Relaxed structures: P-6m2 WC(10-11) on I4/mcm CuAl2(101)

4 cells of WC(10-11) on 2 of CuAl2(101), with [1-210] along [010]; the film is strained by +3.1% and +1.2% in the plane and −1.0% along its normal. The learned potential PET-MAD placed the film on the substrate, for up to three pairs of terminations. DFT then relaxed up to 6 Å on each side of the interface, with the rest of the substrate held and the rest of the film rigid, and the same atoms of each slab alone.

The interface (28 Al, 28 C, 14 Cu and 28 W atoms), relaxed in r2SCAN+rVV10:
98
Lattice="-3.6867 4.721 0 -6.0455 -4.721 0 0 0 38.4" pbc="T T F"
Al -8.774 -0.969 6.779
Al -3.908 -0.969 6.779
Cu -7.959 1.366 6.974
Cu -3.093 1.366 6.974
Al -6.683 -2.745 7.35
Al -5.504 1.976 7.35
Al -6.759 -0.263 8.539
Al -1.893 -0.263 8.539
Cu -9.217 0.364 8.895
Cu -4.351 0.364 8.895
Al -4.344 -2.159 9.253
Al -3.165 2.562 9.253
Al -6.834 -2.768 10.405
Al -5.655 1.953 10.405
Cu -5.578 -0.564 10.768
Cu -4.398 4.157 10.768
Al -8.007 0.112 11.093
Al -3.141 0.112 11.093
Al -4.351 -2.188 12.278
Al -3.171 2.533 12.278
Cu -6.784 -1.498 12.618
Cu -1.918 -1.498 12.618
Al -5.524 0.696 12.958
Al -0.658 0.696 12.958
Al -8.04 0.079 14.176
Al -3.163 0.089 14.215
Cu -6.763 2.313 14.525
Cu -1.931 2.297 14.486
Al -5.503 -1.745 14.774
Al -4.325 2.902 14.801
Al -0.712 0.615 15.779
Al -5.496 0.656 15.927
Cu -7.958 1.361 16.327
Cu -3.068 1.369 16.451
Al -7.425 -1.498 16.791
Al -3.009 -1.236 16.847
Cu -9.196 -0.012 17.698
Cu -4.467 0.3 18.109
Al -5.251 -2.13 18.392
Al -6.928 0.634 18.488
Al -1.737 0.478 18.612
Al -3.62 2.623 18.717
W -7.373 -2.094 20.22
W -3.405 -1.008 20.184
W -9.232 0.235 20.23
W -5.284 1.419 20.295
C -3.052 1.246 20.406
C -4.912 3.569 20.416
C -5.163 -2.305 20.48
C -7.028 0.068 20.507
W -5.675 -0.808 22.025
W -1.736 0.379 22.015
W -7.542 1.553 22.04
W -3.569 2.734 22.034
C -7.412 -2.171 22.344
C -3.468 -0.974 22.328
C -9.263 0.199 22.367
C -5.304 1.373 22.389
W -6.088 -3.029 23.908
W -7.929 -0.665 23.908
W -3.982 0.513 23.905
W -5.826 2.878 23.904
C -5.72 -0.844 24.209
C -1.779 0.337 24.198
C -7.569 1.518 24.212
C -3.622 2.698 24.207
W -4.392 -1.704 25.76
W -6.236 0.656 25.76
W -2.291 1.837 25.76
W -4.135 4.197 25.76
C -6.128 -3.06 26.08
C -7.972 -0.699 26.08
C -4.027 0.481 26.08
C -5.871 2.841 26.08
W -6.644 -1.563 27.632
W -2.7 -0.382 27.632
W -8.488 0.798 27.632
W -4.543 1.978 27.632
C -4.439 -1.741 27.939
C -6.283 0.62 27.939
C -2.338 1.8 27.939
C -4.182 4.16 27.939
W -4.95 -0.237 29.519
W -1.005 0.943 29.519
W -6.793 2.123 29.519
W -2.849 3.303 29.519
C -6.678 -1.589 29.813
C -2.733 -0.409 29.813
C -8.521 0.772 29.813
C -4.577 1.952 29.813
W -5.312 -2.42 31.342
W -7.155 -0.059 31.342
W -3.211 1.121 31.342
W -5.054 3.482 31.342
C -5.032 -0.3 31.627
C -1.087 0.881 31.627
C -6.875 2.061 31.627
C -2.93 3.241 31.627

The slab of I4/mcm CuAl2(101) alone (28 Al and 14 Cu atoms), relaxed in r2SCAN+rVV10:
42
Lattice="-3.6867 4.721 0 -6.0455 -4.721 0 0 0 25.6" pbc="T T F"
Al -8.774 -0.969 6.958
Al -3.908 -0.969 6.958
Cu -7.959 1.366 7.153
Cu -3.093 1.366 7.153
Al -6.683 -2.745 7.53
Al -5.504 1.976 7.53
Al -6.759 -0.263 8.719
Al -1.893 -0.263 8.719
Cu -9.217 0.364 9.075
Cu -4.351 0.364 9.075
Al -4.344 -2.159 9.433
Al -3.165 2.562 9.433
Al -6.834 -2.768 10.585
Al -5.655 1.953 10.585
Cu -5.578 -0.564 10.948
Cu -4.398 4.157 10.948
Al -8.007 0.112 11.273
Al -3.141 0.112 11.273
Al -4.351 -2.188 12.458
Al -3.171 2.533 12.458
Cu -6.784 -1.498 12.798
Cu -1.918 -1.498 12.798
Al -5.524 0.696 13.138
Al -0.658 0.696 13.138
Al -8.037 0.109 14.325
Al -3.171 0.109 14.325
Cu -6.773 2.307 14.653
Cu -1.907 2.307 14.653
Al -5.523 -1.741 15.025
Al -4.344 2.98 15.025
Al -5.514 0.707 16.195
Al -0.648 0.707 16.195
Cu -7.955 1.358 16.51
Cu -3.089 1.358 16.511
Al -7.91 -1.173 16.881
Al -3.044 -1.173 16.881
Al -5.528 -1.819 18.037
Al -4.349 2.902 18.037
Cu -9.21 0.395 18.417
Cu -4.344 0.395 18.417
Al -6.761 0.644 18.685
Al -1.895 0.644 18.685

The strained slab of P-6m2 WC(10-11) alone (28 C and 28 W atoms), relaxed in r2SCAN+rVV10:
56
Lattice="-3.6867 4.721 0 -6.0455 -4.721 0 0 0 25.6" pbc="T T F"
W -7.343 -2.136 7.117
W -3.399 -0.956 7.117
W -9.186 0.224 7.117
W -5.242 1.405 7.117
C -5.165 -2.335 7.342
C -7.008 0.025 7.342
C -3.064 1.205 7.342
C -4.907 3.566 7.342
W -5.669 -0.829 8.885
W -1.724 0.352 8.885
W -7.512 1.532 8.885
W -3.567 2.712 8.885
C -7.398 -2.179 9.186
C -3.454 -0.999 9.186
C -9.242 0.181 9.186
C -5.297 1.361 9.186
W -6.072 -3.044 10.753
W -7.916 -0.683 10.753
W -3.971 0.497 10.753
W -5.815 2.857 10.753
C -5.71 -0.86 11.061
C -1.765 0.32 11.061
C -7.553 1.5 11.061
C -3.608 2.68 11.061
W -4.379 -1.721 12.61
W -6.222 0.639 12.61
W -2.278 1.819 12.61
W -4.121 4.18 12.61
C -6.115 -3.077 12.931
C -7.958 -0.717 12.931
C -4.014 0.464 12.931
C -5.857 2.824 12.931
W -6.631 -1.58 14.483
W -2.686 -0.4 14.483
W -8.474 0.781 14.483
W -4.53 1.961 14.483
C -4.426 -1.758 14.79
C -6.269 0.602 14.79
C -2.325 1.783 14.79
C -4.168 4.143 14.79
W -4.936 -0.254 16.37
W -0.992 0.926 16.37
W -6.779 2.106 16.37
W -2.835 3.286 16.37
C -6.664 -1.606 16.664
C -2.72 -0.426 16.664
C -8.508 0.754 16.664
C -4.563 1.935 16.664
W -5.298 -2.437 18.192
W -7.142 -0.076 18.192
W -3.197 1.104 18.192
W -5.041 3.465 18.192
C -5.018 -0.317 18.478
C -1.074 0.863 18.478
C -6.861 2.044 18.478
C -2.917 3.224 18.478
